Relaxed structures from a DFT study of interstitial O in amorphous In-Ga-Zn oxide (In:Ga:Zn = 4:1:1)

They can include metastable forms and reference structures, such as a clean host or a free molecule. Learned potentials proposed many of the starting structures, and made any amorphous part.

A periodic cell (Ga12In48O103Zn12, charge -2), relaxed in r2SCAN:
175
Lattice="13.2307 0 0 0 13.2307 0 0 0 13.2307" pbc="T T T"
O 6.143 7.049 0.03
Ga 2.577 9.897 0.152
O 0.133 2.418 0.261
O 0.761 9.682 0.253
In 7.891 0.394 0.415
O 10.925 4.621 0.414
In 7.274 8.773 0.439
O 6.316 12.307 0.406
O 3.435 2.099 0.53
Ga 10.479 2.867 0.626
In 9.435 6.069 0.619
Ga 12.723 8.317 0.848
O 8.734 2.263 0.891
In 4.631 5.804 0.93
In 12.878 11.368 0.92
O 11.487 9.772 1.053
O 8.691 10.152 1.131
O 1.057 12.918 1.228
In 1.807 3.395 1.294
In 7.277 3.71 1.289
O 11.411 12.918 1.312
O 11.171 7.127 1.428
O 3.684 12.921 1.531
O 3.361 10.316 1.744
Zn 5.083 11.571 1.714
Ga 4.47 1.273 1.929
O 6.234 1.869 1.95
O 0.408 5.104 1.868
O 8.363 7.529 1.923
In 12.857 1.189 2.03
O 3.24 4.674 2.127
O 6.149 9.824 2.092
O 3.649 7.253 2.166
O 11.148 2.46 2.306
O 8.751 4.789 2.344
In 10.046 8.82 2.292
Zn 1.94 6.338 2.374
O 0.478 7.725 2.384
O 8.384 13.004 2.529
O 6.016 5.108 2.554
Zn 2.248 11.802 2.551
In 7.638 11.041 2.918
In 4.501 8.908 2.965
O 0.417 10.833 3.036
O 1.013 2.394 3.085
In 10.375 12.508 3.105
In 12.144 6.237 3.165
O 5.786 12.605 3.336
O 3.867 2.104 3.425
In 7.562 6.364 3.456
O 9.688 10.498 3.629
In 10.102 3.573 3.727
In 4.683 3.971 3.715
O 12.196 0.135 3.916
In 7.094 1.062 3.851
O 11.453 8.231 3.861
In 0.166 9.031 4.011
O 10.581 5.465 4.328
O 5.946 7.826 4.336
O 2.045 12.618 4.284
O 3.926 10.18 4.481
In 2.394 1.343 4.574
O 8.565 2.469 4.559
Zn 0.2 3.554 4.599
O 0.298 5.53 4.665
O 8.673 7.814 4.849
In 0.207 11.935 4.905
O 5.983 2.714 4.992
O 6.984 10.779 5.004
O 9.719 12.932 5.072
O 3.927 5.149 5.2
O 7.562 5.309 5.246
Zn 4.701 6.801 5.238
O 1.611 8.035 5.164
In 5.096 11.881 5.167
O 11.634 2.932 5.336
In 10.419 9.237 5.399
O 12.352 10.191 5.614
In 11.293 0.873 5.74
Ga 7.565 3.545 5.745
O 1.305 2.503 5.788
In 7.181 8.878 5.838
O 6.735 0.15 5.915
O 3.904 0.295 6.017
In 9.407 6.137 6.063
Ga 1.014 6.495 6.059
In 2.975 9.383 6.142
In 8.334 12.038 6.284
O 1.581 10.863 6.615
O 10.71 7.594 6.713
O 8.938 9.997 6.679
O 12.697 12.83 6.734
In 5.413 1.629 6.829
O 3.872 7.635 6.786
O 9.429 4.206 6.957
O 4.467 10.88 7.021
Zn 3.715 4.834 7.064
O 1.712 5.099 7.149
In 2.795 12.352 7.406
O 10.395 1.458 7.526
O 3.903 2.965 7.541
O 6.963 3.345 7.507
In 11.273 3.395 7.488
Zn 12.969 10.781 7.486
In 1.725 2.848 7.742
O 0.434 7.256 7.691
O 6.452 8.655 7.84
O 8.214 6.251 8.064
O 2.012 0.829 8.346
O 9.008 12.133 8.27
O 12.904 2.416 8.373
In 11.79 7.733 8.388
Ga 8.229 4.42 8.53
O 12.152 5.197 8.489
Zn 9.619 10.303 8.525
In 4.755 7.357 8.634
O 11.588 9.856 8.621
In 13.067 0.405 8.716
Ga 0.814 5.59 8.749
O 4.378 5.357 8.833
Ga 9.806 0.428 8.913
O 5.414 1.176 8.921
In 5.204 10.64 8.939
Ga 7.653 7.712 8.976
Zn 5.393 3.459 9.067
O 0.487 11.738 9.165
O 3.483 11.947 9.39
O 1.53 3.897 9.585
O 8.918 8.836 9.603
O 9.733 4.089 9.741
O 8.561 1.337 9.843
O 4.206 8.998 9.785
In 3.492 0.954 9.903
O 11.305 13.152 9.906
Zn 6.867 0.475 10.047
O 7.045 4.111 10.078
Ga 11.208 5.111 10.119
O 1.794 6.48 10.054
O 11.035 6.992 10.238
O 6.388 7.165 10.235
O 6.352 11.8 10.166
Zn 2.095 10.991 10.332
O 0.834 9.553 10.455
In 12.335 10.757 10.496
O 4.116 3.006 10.604
In 3.051 4.867 10.733
Ga 9.91 8.258 11.077
O 1.661 1.074 11.172
O 12.427 4.392 11.237
In 8.632 2.904 11.268
In 0.66 2.879 11.383
In 1.303 7.88 11.446
O 10.724 9.838 11.481
In 6.573 5.51 11.65
In 4.869 8.086 11.661
O 4.337 0.375 11.769
O 4.378 5.984 11.83
O 6.996 1.569 11.964
In 5.28 11.695 11.97
In 11.064 0.18 12.062
O 10.558 2.159 12.134
O 12.573 12.023 12.141
O 2.976 11.313 12.206
In 5.061 2.317 12.33
O 5.887 9.724 12.345
O 8.903 7.643 12.449
O 1.733 4.4 12.499
O 9.288 12.498 12.544
O 8.274 4.667 12.608
O 2.999 8.322 12.556
O 13.06 7.168 12.665
In 2.47 0.181 12.955
Zn 9.915 10.727 12.993
In 12.88 5.145 13.147
O 5.676 4.115 13.192

A periodic cell (Ga12In48O103Zn12, charge -2), relaxed in HSE06:
175
Lattice="13.2307 0 0 0 13.2307 0 0 0 13.2307" pbc="T T T"
O 6.144 7.05 0.023
Ga 2.59 9.914 0.157
O 0.168 2.415 0.27
O 0.778 9.7 0.285
In 7.893 0.397 0.422
O 10.914 4.625 0.381
In 7.274 8.764 0.446
O 6.306 12.334 0.417
O 3.444 2.118 0.527
Ga 10.446 2.879 0.626
In 9.433 6.065 0.619
O 8.717 2.255 0.932
In 4.647 5.81 0.937
Ga 12.74 8.321 0.858
In 12.868 11.374 0.91
O 11.501 9.762 1.051
O 8.696 10.13 1.122
O 1.051 12.912 1.206
In 1.804 3.413 1.301
In 7.27 3.709 1.285
O 11.42 12.907 1.345
O 11.179 7.119 1.43
O 3.677 12.957 1.561
O 3.378 10.338 1.747
Zn 5.084 11.606 1.744
Ga 4.462 1.312 1.934
O 0.405 5.116 1.853
O 8.372 7.522 1.926
In 12.849 1.192 2.02
O 6.224 1.885 1.983
O 3.24 4.695 2.118
O 3.67 7.276 2.149
O 6.163 9.834 2.096
O 11.152 2.482 2.288
O 8.745 4.786 2.328
In 10.056 8.815 2.276
Zn 1.951 6.355 2.352
O 0.481 7.728 2.397
O 8.382 12.986 2.536
O 6.017 5.103 2.558
Zn 2.23 11.814 2.552
In 7.652 11.028 2.922
In 4.52 8.923 2.959
O 1.004 2.388 3.073
O 0.413 10.831 3.05
In 10.372 12.497 3.11
In 12.149 6.241 3.165
O 3.849 2.141 3.425
O 5.8 12.595 3.366
In 7.57 6.356 3.452
O 9.691 10.486 3.614
In 10.095 3.563 3.715
In 4.691 3.983 3.725
O 12.182 0.134 3.922
In 7.092 1.053 3.854
O 11.456 8.234 3.852
In 0.159 9.035 4.013
O 10.594 5.441 4.309
O 5.962 7.822 4.322
O 2.013 12.634 4.292
O 8.56 2.465 4.545
O 3.955 10.166 4.499
In 2.387 1.346 4.551
Zn 0.206 3.555 4.607
O 0.281 5.542 4.677
O 8.686 7.791 4.848
In 0.185 11.937 4.899
O 5.983 2.699 4.999
O 7.001 10.766 5.008
O 9.718 12.922 5.069
O 3.983 5.163 5.209
O 7.595 5.289 5.226
O 1.577 8.058 5.198
In 5.122 11.87 5.188
O 11.64 2.91 5.325
Zn 4.707 6.839 5.26
In 10.425 9.218 5.39
O 12.348 10.192 5.609
In 11.281 0.863 5.735
Ga 7.562 3.532 5.737
O 1.375 2.548 5.773
In 7.205 8.863 5.817
O 6.742 0.139 5.923
O 3.913 0.285 6.008
In 9.423 6.113 6.049
Ga 0.987 6.505 6.074
In 2.965 9.4 6.141
In 8.342 12.027 6.276
O 1.592 10.876 6.638
O 10.713 7.575 6.7
O 8.958 9.994 6.658
O 12.687 12.825 6.727
In 5.407 1.622 6.826
O 3.861 7.668 6.791
O 9.459 4.2 6.957
O 4.472 10.893 7.038
Zn 3.694 4.833 7.06
O 1.704 5.111 7.153
In 2.801 12.372 7.394
O 10.392 1.461 7.51
O 3.913 2.969 7.546
O 6.983 3.335 7.5
In 11.292 3.383 7.456
Zn 12.965 10.78 7.488
In 1.735 2.837 7.741
O 0.393 7.232 7.712
O 6.481 8.565 7.784
O 8.25 6.221 8.063
O 12.919 2.395 8.307
O 9.014 12.129 8.253
O 2.011 0.825 8.354
In 11.756 7.715 8.389
Ga 8.246 4.403 8.524
O 12.151 5.153 8.5
Zn 9.618 10.289 8.514
In 4.787 7.366 8.61
O 11.592 9.832 8.627
In 13.049 0.402 8.696
O 4.37 5.384 8.824
Ga 0.801 5.571 8.755
Ga 9.783 0.441 8.891
O 5.39 1.162 8.91
Ga 7.665 7.675 8.957
In 5.141 10.683 8.968
Zn 5.385 3.476 9.055
O 0.436 11.744 9.193
O 3.444 11.961 9.385
O 1.537 3.884 9.584
O 8.924 8.803 9.585
O 8.543 1.325 9.847
O 9.721 4.081 9.763
O 4.253 8.988 9.775
In 3.486 0.962 9.913
O 11.289 13.214 9.888
Zn 6.843 0.48 10.047
O 7.039 4.113 10.073
Ga 11.212 5.077 10.124
O 1.76 6.46 10.074
O 11.032 6.965 10.234
O 6.403 7.154 10.23
O 6.316 11.803 10.183
Zn 2.057 11.042 10.363
O 0.839 9.567 10.499
In 12.325 10.715 10.508
O 4.117 3.017 10.604
In 3.055 4.88 10.724
Ga 9.9 8.231 11.069
O 1.683 1.086 11.197
O 12.432 4.366 11.25
In 8.61 2.906 11.257
In 0.699 2.89 11.413
In 1.321 7.88 11.446
O 10.703 9.816 11.467
In 6.569 5.506 11.647
In 4.889 8.087 11.655
O 4.346 0.385 11.769
O 4.382 5.992 11.823
In 11.024 0.185 12.012
O 6.993 1.587 11.982
In 5.285 11.698 11.997
O 12.49 12.001 12.138
O 10.509 2.147 12.152
O 2.987 11.338 12.222
In 5.059 2.33 12.322
O 5.889 9.724 12.358
O 1.74 4.414 12.501
O 8.909 7.626 12.452
O 3.013 8.36 12.526
O 8.257 4.657 12.61
O 9.282 12.502 12.562
O 13.095 7.174 12.68
In 2.492 0.201 12.975
Zn 9.912 10.723 12.982
In 12.871 5.156 13.143
O 5.671 4.119 13.196
